Relaxed point defects in Zn2Si2As3P (C2)

Each is one defect in a periodic cell, named by the atoms that it adds and removes. Nearby atoms may have rearranged, and its site needn't be the most stable one. Unless it was free, the lattice is the bulk crystal's, which may come from another functional.

One interstitial P atom (As18P7Si12Zn12, charge +2, atomic moments summing to 0.6 μB), loosely relaxed in r2SCAN:
49
Lattice="-3.5529 8.3357 -4.942 3.5529 8.3357 4.942 5.0056 0 -9.8784" pbc="T T T"
As 2.642 6.879 -11.166
As 2.635 12.492 -11.172
Zn 0.785 8.334 -10.608
As 4.736 14.885 -9.687
Zn 3.245 5.568 -9.218
Zn 3.24 11.142 -9.247
As 1.361 9.713 -8.699
Si 5.545 2.745 -7.974
Si 5.585 8.258 -8.027
Si 5.547 13.665 -7.882
P 3.77 7.047 -7.458
P 3.773 1.481 -7.394
P 3.75 12.437 -7.356
P -1.862 7.902 -7.086
Si 2.023 8.354 -6.897
Si 1.988 13.762 -6.877
Si 1.978 2.729 -6.844
As 0.186 6.919 -6.4
As 0.128 12.47 -6.261
As 6.26 9.613 -6.228
Zn 4.333 5.627 -5.684
Zn 4.371 11.024 -5.603
As 2.486 4.16 -5.035
As 2.522 9.581 -4.966
As 2.553 15.108 -5.049
Zn -2.134 8.157 -4.811
Zn 0.757 11.141 -4.334
Zn 0.632 5.621 -4.244
Zn 6.694 8.385 -4.189
As 4.874 6.879 -3.675
As 4.947 12.425 -3.718
As -1.117 9.775 -3.528
Si 3.171 2.835 -3.195
Si 3.086 13.736 -3.195
Si 3.046 8.241 -3.103
P 1.326 1.621 -2.759
P 1.245 7.031 -2.478
P 1.28 12.559 -2.496
Si -0.515 2.686 -1.852
Si -0.525 13.804 -1.921
Si -0.521 8.262 -1.812
As 3.677 9.717 -1.381
Zn 1.809 5.562 -0.72
Zn 1.815 11.123 -0.694
As 0.044 4.026 -0.002
As 0.035 9.613 0.019
Zn 4.213 8.271 0.45
As 2.373 6.886 1.248
As 2.403 12.417 1.286

One interstitial As atom (As19P6Si12Zn12, charge +1), relaxed in r2SCAN:
49
Lattice="-3.5529 8.3357 -4.942 3.5529 8.3357 4.942 5.0056 0 -9.8784" pbc="T T T"
As 2.622 6.925 -11.184
Zn 0.785 8.368 -10.512
As 4.964 3.973 -9.892
Zn 3.178 5.504 -9.296
Zn 3.196 11.113 -9.302
As 1.375 9.707 -8.554
Si 5.561 8.187 -8.076
Si 5.624 14.013 -8.146
Si 5.494 2.715 -7.973
P 3.777 12.853 -7.794
P 3.757 6.944 -7.458
P 3.726 1.472 -7.343
Si 1.999 8.21 -6.84
Si 1.988 13.841 -6.792
Si 1.94 2.657 -6.692
Zn 4.673 11.252 -6.504
As 6.262 9.583 -6.302
As 6.152 4.163 -6.235
As 0.12 6.957 -6.188
Zn -1.69 8.485 -5.654
Zn 4.312 5.599 -5.599
As 2.519 4.075 -4.913
As 3.054 11.434 -4.85
As 2.539 15.157 -4.909
As 2.072 9.257 -4.701
Zn 0.705 5.587 -4.249
Zn 6.71 8.403 -4.179
Zn 0.454 11.39 -4.123
As 4.875 6.92 -3.617
As -1.217 9.725 -3.612
As 4.823 12.453 -3.488
Si 3.08 2.732 -3.069
Si 2.993 13.88 -2.975
Si 3.038 8.152 -2.901
P 1.291 1.5 -2.518
P 1.21 6.946 -2.384
P 1.186 12.678 -2.336
Si -0.514 2.705 -1.937
Si -0.544 8.271 -1.866
Si -0.587 13.919 -1.801
As 3.658 4.164 -1.305
As 3.629 9.669 -1.21
Zn 1.775 11.144 -0.652
Zn 1.738 5.502 -0.638
As 0.027 15.385 -0.063
As 0.002 9.586 -0.005
Zn 4.261 8.32 0.708
As 2.395 6.856 1.261
As 2.379 12.504 1.261

One interstitial As atom (As19P6Si12Zn12, charge +3), loosely relaxed in r2SCAN:
49
Lattice="-3.5529 8.3357 -4.942 3.5529 8.3357 4.942 5.0056 0 -9.8784" pbc="T T T"
As 2.577 6.92 -11.177
As 2.613 12.46 -11.172
Zn 0.744 8.342 -10.491
As 4.973 9.594 -9.882
As 4.998 4.019 -9.821
Zn 3.237 5.59 -9.274
Zn 3.169 11.107 -9.242
As 1.324 9.696 -8.566
As 1.322 4.195 -8.481
Si 5.474 8.194 -8.075
Si 5.59 13.899 -8.068
Si 5.562 2.677 -7.976
P 3.712 12.734 -7.608
P 3.778 1.43 -7.362
P 3.725 6.96 -7.409
Si 1.961 8.228 -6.855
Si 1.923 13.849 -6.766
Si 1.989 2.677 -6.707
As 6.247 9.586 -6.274
As 0.137 6.906 -6.196
As 0.124 12.463 -6.201
Zn 4.65 11.625 -5.937
Zn 4.303 5.536 -5.633
Zn -1.703 8.404 -5.64
As 2.503 4.057 -4.886
As 2.476 15.18 -4.915
As 2.334 9.456 -4.814
Zn 0.673 5.544 -4.248
Zn 6.86 8.194 -4.154
As 4.731 9.897 -4.204
Zn 0.644 11.207 -4.215
As 4.799 6.855 -3.631
As -1.161 9.669 -3.643
Si 3.048 2.72 -3.034
Si 2.951 13.863 -3.04
Si 2.91 8.1 -2.922
P 1.245 1.478 -2.464
P 1.138 6.897 -2.373
P 1.222 12.578 -2.425
Si -0.496 2.781 -1.857
Si -0.586 8.251 -1.853
Si -0.575 13.821 -1.873
As 3.616 9.673 -1.267
Zn 1.762 11.126 -0.656
Zn 1.801 5.529 -0.595
As 0.072 15.178 -0.072
Zn 4.239 8.37 0.709
As 2.375 6.924 1.31
As 2.352 12.452 1.287

One interstitial As atom (As19P6Si12Zn12, charge -1), relaxed in r2SCAN:
49
Lattice="-3.5529 8.3357 -4.942 3.5529 8.3357 4.942 5.0056 0 -9.8784" pbc="T T T"
As 2.655 6.826 -11.162
As 2.559 12.429 -11.011
Zn 0.737 8.141 -10.393
As 4.967 9.542 -9.868
As 4.969 15.141 -9.871
As 3.98 3.667 -9.241
Zn 3.232 11.078 -9.127
Zn 3.009 5.784 -8.99
As 1.358 9.631 -8.583
Si 5.536 8.281 -7.957
Si 5.59 13.781 -8.027
Si 5.309 2.619 -7.713
P 3.834 12.55 -7.407
P 3.711 7.114 -7.272
P 3.631 1.232 -7.155
Si 2.033 13.772 -6.889
Si 1.882 2.621 -6.745
Si 1.898 8.314 -6.734
As 0.201 12.461 -6.33
As 0.056 6.925 -6.202
As 6.272 9.747 -6.226
Zn 4.25 5.558 -5.574
Zn -1.822 8.385 -5.635
Zn 4.359 11.163 -5.585
As 2.459 4.006 -4.93
As 2.457 9.719 -4.929
As 2.463 14.993 -4.928
Zn 0.67 5.562 -4.286
Zn 0.547 11.163 -4.275
Zn 6.75 8.383 -4.228
As 4.865 6.926 -3.663
As -1.356 9.744 -3.626
As 4.72 12.456 -3.531
Si 3.047 2.623 -3.115
Si 3.025 8.316 -3.126
Si 2.887 13.765 -2.972
P 1.297 1.24 -2.704
P 1.214 7.113 -2.588
P 1.087 12.543 -2.449
Si -0.388 2.621 -2.143
Si -0.611 8.278 -1.9
Si -0.666 13.779 -1.831
As 3.569 9.633 -1.278
Zn 1.91 5.796 -0.86
Zn 1.699 11.077 -0.725
As 0.946 3.675 -0.621
Zn 4.197 8.15 0.535
As 2.365 12.433 1.155
As 2.277 6.834 1.308

One interstitial As atom (As19P6Si12Zn12, charge -3), loosely relaxed in r2SCAN:
49
Lattice="-3.5529 8.3357 -4.942 3.5529 8.3357 4.942 5.0056 0 -9.8784" pbc="T T T"
As 2.854 6.661 -11.114
As 2.548 12.426 -11.048
Zn 0.957 7.935 -10.241
As 4.981 15.149 -9.876
Zn 3.237 11.118 -9.137
As 3.756 3.49 -8.907
Zn 2.838 5.692 -8.865
As 1.367 9.652 -8.545
Si 5.624 13.781 -8.037
Si 5.531 8.338 -7.923
Si 5.358 2.453 -7.659
P 3.833 12.603 -7.406
P 3.709 7.123 -7.283
P 3.824 0.99 -6.969
Si 2.205 2.646 -6.989
Si 2.023 13.807 -6.854
Si 1.908 8.336 -6.714
As 0.042 6.968 -6.193
As 6.236 9.799 -6.129
Zn 4.25 5.561 -5.56
Zn -1.815 8.41 -5.627
Zn 4.327 11.278 -5.517
As 2.487 3.972 -4.996
As 2.369 15.169 -4.965
As 2.464 9.734 -4.915
Zn 0.715 5.533 -4.326
Zn 0.555 11.187 -4.292
Zn 6.814 8.397 -4.135
As 4.894 6.941 -3.665
As -1.294 9.707 -3.606
As 4.461 12.589 -3.468
Si 3.009 2.675 -3.111
Si 3.077 8.354 -3.111
Si 2.741 13.956 -3.032
P 1.264 1.303 -2.658
P 1.276 7.116 -2.605
P 1.056 12.607 -2.465
Si -0.393 2.691 -2.034
Si -0.546 8.244 -1.882
Si -0.699 13.798 -1.838
As 3.7 4.169 -1.374
As 3.719 9.776 -1.392
Zn 1.844 5.821 -0.818
Zn 1.795 11.122 -0.795
As 0.846 3.742 -0.468
As 0.015 9.589 -0.006
Zn 4.125 8.336 0.484
As 2.394 12.417 1.16
As 2.282 6.918 1.321

One interstitial As atom (As19P6Si12Zn12, charge +2, atomic moments summing to 0.6 μB), loosely relaxed in r2SCAN:
49
Lattice="-3.5529 8.3357 -4.942 3.5529 8.3357 4.942 5.0056 0 -9.8784" pbc="T T T"
As 2.577 6.909 -11.16
Zn 0.753 8.361 -10.505
As 4.95 3.982 -9.853
As 4.99 9.579 -9.885
Zn 3.195 11.119 -9.279
Zn 3.174 5.545 -9.249
As 1.379 9.693 -8.567
As 1.273 4.189 -8.375
Si 5.547 8.15 -8.116
Si 5.59 13.929 -8.08
Si 5.514 2.685 -7.968
P 3.713 12.77 -7.649
P 3.755 6.968 -7.403
P 3.73 1.468 -7.335
Si 1.985 8.241 -6.831
Si 1.923 13.843 -6.752
Si 1.953 2.691 -6.632
As 6.416 9.486 -6.373
Zn 4.787 11.283 -6.429
As 6.151 4.139 -6.236
As 0.146 6.925 -6.173
As 0.146 12.433 -6.18
Zn 4.31 5.565 -5.588
Zn -1.709 8.411 -5.621
As 2.506 15.168 -4.901
As 2.531 4.063 -4.837
As 2.208 9.444 -4.739
As 4.464 10.247 -4.31
Zn 0.701 5.56 -4.224
Zn 6.741 8.326 -4.152
Zn 0.576 11.22 -4.156
As 4.83 6.886 -3.598
As -1.21 9.673 -3.609
Si 3.113 2.706 -3.024
Si 2.938 13.877 -2.994
Si 2.946 8.13 -2.889
P 1.322 1.47 -2.479
P 1.213 12.588 -2.382
P 1.163 6.903 -2.35
Si -0.449 2.728 -1.923
Si -0.583 8.238 -1.843
Si -0.576 13.837 -1.841
As 3.624 9.661 -1.197
Zn 1.777 5.455 -0.619
Zn 1.779 11.116 -0.636
As 0.021 15.245 -0.046
Zn 4.253 8.336 0.734
As 2.412 6.839 1.262
As 2.367 12.474 1.28

One interstitial Zn atom (As18P6Si12Zn13, charge +2), loosely relaxed in r2SCAN:
49
Lattice="-3.5529 8.3357 -4.942 3.5529 8.3357 4.942 5.0056 0 -9.8784" pbc="T T T"
As 2.617 6.877 -11.193
As 2.614 12.459 -11.129
Zn 0.75 8.248 -10.492
As 4.983 9.579 -9.894
Zn 3.016 2.655 -9.32
Zn 3.158 5.61 -9.204
Zn 3.194 11.102 -9.185
As 1.323 9.67 -8.606
Si 5.476 8.172 -8.09
Si 5.538 13.782 -8.007
Si 5.623 2.688 -7.947
P 3.743 1.485 -7.355
P 3.718 6.983 -7.389
P 3.74 12.554 -7.403
Si 1.928 8.249 -6.825
Si 1.929 13.782 -6.811
Si 1.901 2.724 -6.685
As 6.223 9.593 -6.34
As 0.111 6.885 -6.223
As 0.097 12.423 -6.214
Zn 4.297 5.558 -5.604
Zn -1.747 8.334 -5.62
Zn 4.258 11.104 -5.637
As 2.446 15.132 -4.955
As 2.498 4.059 -4.874
As 2.49 9.577 -4.946
Zn 0.671 5.564 -4.26
Zn 6.75 8.239 -4.268
Zn 0.689 11.112 -4.256
As -1.167 9.648 -3.656
As 4.862 6.876 -3.64
As 4.814 12.509 -3.542
Si 3.048 2.678 -3.059
Si 3.038 8.249 -3.077
Si 2.927 13.86 -3.051
P 1.279 1.404 -2.496
P 1.23 7.015 -2.493
P 1.204 12.552 -2.46
Si -0.494 2.657 -1.974
Si -0.557 8.246 -1.878
Si -0.574 13.804 -1.856
As 3.635 9.656 -1.283
Zn 1.874 5.645 -0.719
Zn 1.788 11.111 -0.681
As 0.022 3.988 -0.016
As 0.024 15.127 0.003
Zn 4.213 8.332 0.663
As 2.357 6.877 1.299
As 2.369 12.448 1.263

One interstitial Zn atom (As18P6Si12Zn13, charge +1, atomic moments summing to 0.5 μB), relaxed in r2SCAN:
49
Lattice="-3.5529 8.3357 -4.942 3.5529 8.3357 4.942 5.0056 0 -9.8784" pbc="T T T"
As 2.626 6.861 -11.188
As 2.602 12.462 -11.115
Zn 0.774 8.25 -10.489
As 4.99 9.561 -9.898
Zn 3.03 2.678 -9.315
Zn 3.159 5.563 -9.206
Zn 3.199 11.094 -9.182
As 1.329 9.655 -8.595
Si 5.497 8.134 -8.115
Si 5.539 13.788 -8.013
Si 5.62 2.688 -7.938
P 3.711 6.97 -7.411
P 3.75 12.557 -7.406
P 3.769 1.453 -7.337
Si 1.933 8.241 -6.812
Si 1.949 13.792 -6.813
Si 1.911 2.708 -6.745
As 6.17 9.591 -6.347
As 0.08 6.938 -6.185
As 0.136 12.406 -6.232
Zn 4.277 5.561 -5.604
Zn -1.781 8.375 -5.601
Zn 4.27 11.107 -5.633
As 2.483 4.04 -4.903
As 2.493 9.579 -4.943
As 2.451 15.149 -4.946
Zn 0.672 5.561 -4.266
Zn 6.742 8.271 -4.263
Zn 0.704 11.113 -4.244
As 4.858 6.881 -3.641
As -1.162 9.664 -3.638
As 4.755 12.502 -3.573
Si 3.047 2.673 -3.071
Si 3.037 8.255 -3.073
Si 2.907 13.91 -3.004
P 1.256 1.42 -2.496
P 1.244 7.003 -2.489
P 1.197 12.569 -2.455
Si -0.525 2.665 -1.941
Si -0.551 8.232 -1.879
Si -0.58 13.8 -1.861
As 3.637 9.662 -1.287
Zn 1.908 5.603 -0.735
Zn 1.784 11.114 -0.688
As 0.076 4.019 -0.011
As 0.005 15.137 -0.001
Zn 4.208 8.334 0.662
As 2.372 6.848 1.277
As 2.366 12.445 1.268

One interstitial Si atom (As18P6Si13Zn12, charge +4), relaxed in r2SCAN:
49
Lattice="-3.5529 8.3357 -4.942 3.5529 8.3357 4.942 5.0056 0 -9.8784" pbc="T T T"
As 2.618 6.905 -11.231
As 2.611 12.462 -11.119
Zn 0.753 8.222 -10.473
As 4.885 3.909 -9.873
As 4.982 9.598 -9.886
Si 2.936 2.641 -9.324
Zn 3.17 5.747 -9.212
Zn 3.202 11.107 -9.175
As 1.317 9.692 -8.627
As 1.361 4.218 -8.409
Si 5.441 8.168 -8.103
Si 5.547 13.764 -8.002
Si 5.663 2.684 -7.929
P 3.693 1.554 -7.436
P 3.747 12.549 -7.389
P 3.715 7.002 -7.347
Si 1.912 8.262 -6.846
Si 1.913 13.762 -6.799
Si 1.88 2.743 -6.604
As 6.331 9.553 -6.3
As 0.126 6.865 -6.244
As 0.067 12.413 -6.192
Zn 4.239 11.067 -5.675
Zn 4.297 5.55 -5.597
Zn -1.741 8.32 -5.63
As 2.437 15.13 -4.976
As 2.49 9.571 -4.947
As 2.499 4.085 -4.834
Zn 0.658 5.577 -4.259
Zn 0.697 11.112 -4.259
Zn 6.778 8.114 -4.246
As -1.156 9.644 -3.669
As 4.85 6.852 -3.628
Si 3.045 2.68 -3.053
Si 3.045 8.248 -3.08
Si 2.888 13.872 -3.072
P 1.301 1.379 -2.516
P 1.218 7.031 -2.51
P 1.203 12.536 -2.47
Si -0.448 2.65 -2.039
Si -0.549 8.271 -1.876
Si -0.569 13.785 -1.854
As 3.622 9.657 -1.285
Zn 1.934 5.737 -0.739
Zn 1.784 11.112 -0.688
As 0.065 15.089 -0.002
Zn 4.211 8.321 0.648
As 2.371 12.446 1.243
As 2.342 6.891 1.33

One interstitial Si atom (As18P6Si13Zn12, charge +2), loosely relaxed in r2SCAN:
49
Lattice="-3.5529 8.3357 -4.942 3.5529 8.3357 4.942 5.0056 0 -9.8784" pbc="T T T"
As 2.632 6.891 -11.199
Zn 0.677 8.539 -10.701
As 4.988 15.146 -9.865
As 5.018 9.594 -9.846
Zn 3.409 5.407 -9.222
Zn 3.216 11.125 -9.241
Si 1.418 6.92 -8.952
As 1.314 9.721 -8.568
Si 5.587 2.713 -8.005
Si 5.572 8.25 -7.995
Si 5.512 13.763 -8.033
P 3.717 1.542 -7.523
P 3.772 7.006 -7.405
P 3.742 12.533 -7.414
Si 1.944 2.732 -6.785
Si 1.949 8.259 -6.772
Si 1.967 13.793 -6.847
As 6.155 4.131 -6.226
As 0.08 6.904 -6.177
As 6.174 9.676 -6.224
As 0.147 12.46 -6.206
Zn 4.301 5.557 -5.592
Zn -1.789 8.356 -5.595
Zn 4.308 11.105 -5.634
As 2.49 4.055 -4.921
As 2.507 9.608 -4.911
As 2.433 15.115 -4.915
Zn 6.73 8.331 -4.287
Zn 0.686 11.106 -4.251
Zn 0.694 5.57 -4.222
As 4.877 6.906 -3.647
As -1.18 9.662 -3.636
As 4.835 12.451 -3.646
Si 3.051 8.27 -3.056
Si 3 2.73 -3.046
Si 2.951 13.772 -2.986
P 1.247 1.441 -2.462
P 1.255 7.025 -2.457
P 1.19 12.515 -2.422
Si -0.548 2.674 -1.892
Si -0.566 13.813 -1.855
Si -0.504 8.3 -1.844
As 3.68 9.691 -1.289
Zn 1.871 5.61 -0.69
Zn 1.814 11.115 -0.636
As 0.129 3.977 -0.058
Zn 4.219 8.391 0.687
As 2.394 6.896 1.301
As 2.384 12.462 1.309

One interstitial Si atom (As18P6Si13Zn12, charge +3, atomic moments summing to 0.6 μB), loosely relaxed in r2SCAN:
49
Lattice="-3.5529 8.3357 -4.942 3.5529 8.3357 4.942 5.0056 0 -9.8784" pbc="T T T"
As 2.618 6.883 -11.203
As 2.614 12.465 -11.111
Zn 0.762 8.245 -10.484
As 4.986 9.58 -9.889
Si 3.034 2.691 -9.304
Zn 3.152 5.654 -9.197
Zn 3.2 11.097 -9.177
As 1.32 9.677 -8.614
Si 5.472 8.151 -8.106
Si 5.539 13.781 -8.006
Si 5.674 2.684 -7.923
P 3.739 1.512 -7.396
P 3.712 6.989 -7.373
P 3.739 12.562 -7.405
Si 1.915 8.254 -6.834
Si 1.922 13.776 -6.808
Si 1.877 2.714 -6.662
As 6.226 9.606 -6.303
As 0.105 6.902 -6.21
As 0.096 12.405 -6.212
Zn 4.218 11.102 -5.656
Zn 4.291 5.556 -5.602
Zn -1.761 8.345 -5.614
As 2.448 15.139 -4.969
As 2.493 4.064 -4.876
As 2.486 9.57 -4.949
Zn 0.665 5.564 -4.262
Zn 6.757 8.181 -4.259
Zn 0.705 11.114 -4.257
As -1.145 9.645 -3.653
As 4.848 6.866 -3.635
As 4.817 12.485 -3.545
Si 3.041 2.676 -3.068
Si 3.035 8.247 -3.078
Si 2.904 13.907 -3.036
P 1.277 1.396 -2.506
P 1.229 7.01 -2.498
P 1.209 12.554 -2.472
Si -0.487 2.656 -2.011
Si -0.547 8.244 -1.872
Si -0.568 13.788 -1.854
As 3.619 9.647 -1.28
Zn 1.925 5.674 -0.732
Zn 1.781 11.113 -0.692
As 0.016 3.965 -0.009
As 0.036 15.113 -0.002
Zn 4.211 8.319 0.657
As 2.363 12.449 1.247
As 2.358 6.868 1.315

One interstitial Si atom (As18P6Si13Zn12, charge +1, atomic moments summing to 0.5 μB), relaxed in r2SCAN:
49
Lattice="-3.5529 8.3357 -4.942 3.5529 8.3357 4.942 5.0056 0 -9.8784" pbc="T T T"
As 2.639 6.873 -11.164
As 2.632 12.448 -11.168
Zn 0.684 8.511 -10.655
As 5.002 15.134 -9.871
As 5.006 9.594 -9.835
Zn 3.381 5.409 -9.152
Zn 3.201 11.136 -9.21
Si 1.382 6.924 -8.906
As 1.272 9.781 -8.571
Si 5.585 2.698 -8
Si 5.589 8.252 -7.977
Si 5.517 13.77 -8.015
P 3.736 1.497 -7.498
P 3.828 6.999 -7.368
P 3.73 12.556 -7.397
Si 1.963 8.236 -6.864
Si 1.933 13.814 -6.854
Si 1.93 2.664 -6.788
As 0.089 6.909 -6.203
As 6.186 9.692 -6.218
As 0.119 12.486 -6.191
Zn 4.322 5.529 -5.59
Zn -1.78 8.359 -5.608
Zn 4.301 11.102 -5.625
As 2.469 4.053 -4.956
As 2.497 9.589 -4.954
As 2.387 15.144 -4.948
Zn 6.744 8.32 -4.296
Zn 0.699 11.109 -4.253
Zn 0.681 5.571 -4.249
As 4.87 6.906 -3.668
As -1.173 9.66 -3.64
As 4.881 12.391 -3.632
Si 3.037 8.27 -3.078
Si 3.039 13.8 -3.062
Si 2.993 2.788 -3.046
P 1.252 1.467 -2.464
P 1.241 7.022 -2.471
P 1.24 12.537 -2.451
Si -0.542 2.696 -1.878
Si -0.535 13.793 -1.866
Si -0.519 8.291 -1.839
As 3.648 9.664 -1.279
Zn 1.849 5.633 -0.676
Zn 1.793 11.122 -0.656
As 0.119 3.998 -0.032
Zn 4.196 8.397 0.706
As 2.4 6.894 1.314
As 2.379 12.46 1.304

P in place of one Zn atom (As18P7Si12Zn11, charge +3), relaxed in r2SCAN:
48
Lattice="-3.5529 8.3357 -4.942 3.5529 8.3357 4.942 5.0056 0 -9.8784" pbc="T T T"
As 2.643 12.483 -11.168
As 2.59 6.891 -11.136
P 0.771 8.326 -10.537
As 4.979 4.015 -9.846
Zn 3.25 11.138 -9.268
Zn 3.191 5.535 -9.114
As 1.333 9.682 -8.623
Si 5.47 13.799 -8.058
Si 5.611 2.698 -7.97
Si 5.592 8.264 -8.004
P 3.773 1.376 -7.357
P 3.791 7.014 -7.421
P 3.723 12.539 -7.413
Si 1.951 13.818 -6.903
Si 1.913 2.666 -6.753
Si 1.984 8.195 -6.804
As 0.127 6.905 -6.224
As 6.187 9.671 -6.205
As 0.156 12.431 -6.237
Zn 4.309 5.561 -5.641
Zn -1.743 8.349 -5.621
Zn 4.303 11.089 -5.636
As 2.485 4.062 -4.959
As 2.482 9.599 -4.962
As 2.506 15.191 -4.953
Zn 0.675 5.582 -4.258
Zn 6.732 8.286 -4.275
Zn 0.707 11.123 -4.26
As 4.832 6.909 -3.682
As -1.159 9.677 -3.665
As 4.914 12.385 -3.665
As -1.193 4.169 -3.607
Si 2.98 2.734 -3.101
Si 2.995 8.255 -3.073
Si 3.136 13.792 -3.024
P 1.204 6.993 -2.453
P 1.277 12.614 -2.522
P 1.237 1.476 -2.444
Si -0.569 2.709 -1.853
Si -0.53 8.33 -1.855
Si -0.525 13.833 -1.895
As 3.624 9.677 -1.289
Zn 1.807 5.534 -0.682
Zn 1.814 11.199 -0.686
As 0.038 9.624 0.016
As 0.001 15.162 -0.021
Zn 4.2 8.426 0.702
As 2.406 6.884 1.263

As in place of one Zn atom (As19P6Si12Zn11, charge +3), relaxed in r2SCAN:
48
Lattice="-3.5529 8.3357 -4.942 3.5529 8.3357 4.942 5.0056 0 -9.8784" pbc="T T T"
As 2.662 6.834 -11.162
As 2.637 12.484 -11.17
As 0.776 8.324 -10.527
As 4.991 4.022 -9.861
Zn 3.262 11.152 -9.267
Zn 3.199 5.524 -9.11
As 1.353 9.735 -8.548
Si 5.485 13.79 -8.071
Si 5.613 2.714 -7.986
Si 5.576 8.263 -8.005
P 3.754 1.436 -7.434
P 3.779 7.014 -7.418
P 3.733 12.547 -7.41
Si 1.944 13.803 -6.898
Si 1.914 2.689 -6.767
Si 1.983 8.2 -6.781
As 0.122 6.906 -6.222
As 6.178 9.677 -6.219
As 0.145 12.432 -6.227
Zn 4.31 5.567 -5.635
Zn -1.745 8.348 -5.62
Zn 4.301 11.095 -5.635
As 2.492 4.06 -4.956
As 2.489 9.601 -4.946
As 2.44 15.138 -4.925
Zn 0.682 5.578 -4.263
Zn 6.726 8.292 -4.298
Zn 0.703 11.117 -4.254
As 4.846 6.906 -3.675
As -1.164 9.672 -3.664
As 4.901 12.401 -3.668
As -1.183 4.155 -3.622
Si 2.971 2.739 -3.087
Si 3.014 8.256 -3.069
Si 3.114 13.783 -3.013
P 1.224 6.996 -2.466
P 1.263 12.599 -2.507
P 1.234 1.47 -2.445
Si -0.569 2.706 -1.859
Si -0.512 8.319 -1.868
Si -0.531 13.832 -1.889
As 3.642 9.677 -1.289
Zn 1.809 5.553 -0.682
Zn 1.815 11.175 -0.687
As 0.03 9.615 0.009
As -0.001 15.165 -0.022
Zn 4.186 8.423 0.705
As 2.391 6.888 1.273

Zn in place of one P atom (As18P5Si12Zn13, charge +1), loosely relaxed in r2SCAN:
48
Lattice="-3.5529 8.3357 -4.942 3.5529 8.3357 4.942 5.0056 0 -9.8784" pbc="T T T"
As 2.658 6.909 -11.226
Zn 0.822 8.12 -10.339
As 4.918 9.627 -9.874
Zn 3.21 5.555 -9.187
Zn 3.155 11.202 -9.245
As 1.305 9.746 -8.631
Si 5.733 2.656 -8.096
Si 5.53 8.298 -8.015
Si 5.547 13.821 -8.035
Zn 3.735 1.618 -7.461
P 3.746 7.049 -7.433
P 3.744 12.6 -7.437
Si 1.963 8.299 -6.85
Si 1.755 2.659 -6.779
Si 1.943 13.822 -6.832
As 6.181 4.149 -6.289
As 0.141 6.939 -6.261
As 6.186 9.75 -6.234
Zn 4.273 5.556 -5.678
Zn -1.687 8.401 -5.647
Zn 4.333 11.205 -5.624
As 2.452 4.049 -4.973
As 2.574 9.626 -4.991
As 2.408 15.17 -4.952
Zn 6.679 8.119 -4.531
Zn 0.668 5.603 -4.287
Zn 0.82 11.177 -4.312
As -0.987 9.699 -3.72
As 4.839 6.913 -3.641
As 4.852 12.489 -3.638
Si 3.008 2.743 -3.095
Si 2.999 8.3 -3.091
Si 3.028 13.859 -3.07
P 1.246 1.476 -2.493
P 1.242 7.018 -2.497
P 1.242 12.604 -2.495
Si -0.519 2.741 -1.894
Si -0.512 8.301 -1.896
Si -0.548 13.851 -1.921
As 3.664 4.138 -1.307
As 3.474 9.698 -1.268
Zn 1.814 5.608 -0.704
Zn 1.667 11.177 -0.676
As 0.029 4.053 -0.018
As 0.079 15.162 -0.041
Zn 4.173 8.403 0.664
As 2.346 6.937 1.273
As 2.372 12.471 1.263

Zn in place of one P atom (As18P5Si12Zn13, charge +3), loosely relaxed in r2SCAN:
48
Lattice="-3.5529 8.3357 -4.942 3.5529 8.3357 4.942 5.0056 0 -9.8784" pbc="T T T"
As 2.639 6.892 -11.201
As 2.63 12.454 -11.173
Zn 0.797 8.111 -10.325
As 4.976 9.6 -9.856
Zn 3.211 5.574 -9.161
Zn 3.199 11.16 -9.211
As 1.324 9.722 -8.63
Si 5.765 2.73 -8.079
Si 5.559 8.281 -7.982
Si 5.562 13.797 -8.014
Zn 3.757 1.486 -7.416
P 3.757 7.037 -7.409
P 3.758 12.561 -7.41
Si 1.955 8.282 -6.841
Si 1.952 13.797 -6.809
Si 1.75 2.728 -6.745
As 0.142 6.893 -6.242
As 6.192 9.72 -6.193
As 0.094 12.445 -6.232
Zn 4.3 5.571 -5.657
Zn -1.689 8.373 -5.648
Zn 4.316 11.158 -5.61
As 2.482 4.043 -4.957
As 2.537 9.599 -4.967
As 2.406 15.13 -4.922
Zn 6.717 8.111 -4.495
Zn 0.672 5.61 -4.264
Zn 0.788 11.165 -4.304
As -1.038 9.644 -3.701
As 4.874 6.893 -3.62
As 4.882 12.454 -3.649
Si 3.018 2.717 -3.081
Si 3.019 8.277 -3.08
Si 3.033 13.824 -3.051
P 1.254 1.441 -2.472
P 1.255 6.995 -2.473
P 1.254 12.544 -2.472
Si -0.509 2.718 -1.861
Si -0.51 8.275 -1.863
Si -0.525 13.823 -1.892
As 3.545 9.646 -1.242
Zn 1.839 5.612 -0.682
Zn 1.719 11.168 -0.639
As 0.024 4.047 0.013
As 0.102 15.13 -0.022
Zn 4.197 8.373 0.704
As 2.367 6.893 1.299
As 2.415 12.445 1.289

Zn in place of one P atom (As18P5Si12Zn13, charge -1), relaxed in r2SCAN:
48
Lattice="-3.5529 8.3357 -4.942 3.5529 8.3357 4.942 5.0056 0 -9.8784" pbc="T T T"
As 2.69 6.82 -11.17
As 2.687 12.531 -11.179
Zn 0.645 8.096 -10.938
As 4.945 9.591 -9.792
Zn 3.252 5.521 -9.179
Zn 3.115 11.14 -9.216
As 1.234 9.618 -8.811
Si 5.692 2.76 -8.012
Si 5.595 13.76 -8.013
Si 5.573 8.275 -7.9
Zn 3.757 1.692 -7.41
P 3.757 7.014 -7.411
P 3.757 12.553 -7.412
Si 1.941 8.274 -6.922
Si 1.822 2.76 -6.81
Si 1.918 13.759 -6.809
As 0.131 6.923 -6.243
As 0.12 12.382 -6.245
As 6.28 9.618 -6.01
Zn 4.264 5.52 -5.645
Zn -1.679 8.407 -5.58
Zn 4.399 11.14 -5.607
As 2.568 9.593 -5.03
As 2.398 15.144 -4.965
As 2.411 4.078 -4.929
Zn 0.809 11.117 -4.271
Zn 0.641 5.599 -4.222
Zn 6.87 8.092 -3.878
As 4.823 6.819 -3.652
As -1.038 9.715 -3.625
As 4.829 12.531 -3.643
Si 3.022 2.684 -3.131
Si 3.04 8.275 -3.108
Si 3.009 13.868 -3.087
P 1.254 1.442 -2.473
P 1.254 7.053 -2.472
P 1.255 12.591 -2.471
Si -0.5 13.87 -1.858
Si -0.514 2.682 -1.813
Si -0.532 8.274 -1.835
As 3.544 9.716 -1.318
Zn 1.865 5.599 -0.721
Zn 1.696 11.117 -0.67
As 0.097 4.077 -0.015
As 0.111 15.145 0.02
Zn 4.191 8.407 0.634
As 2.378 6.925 1.299
As 2.387 12.382 1.302
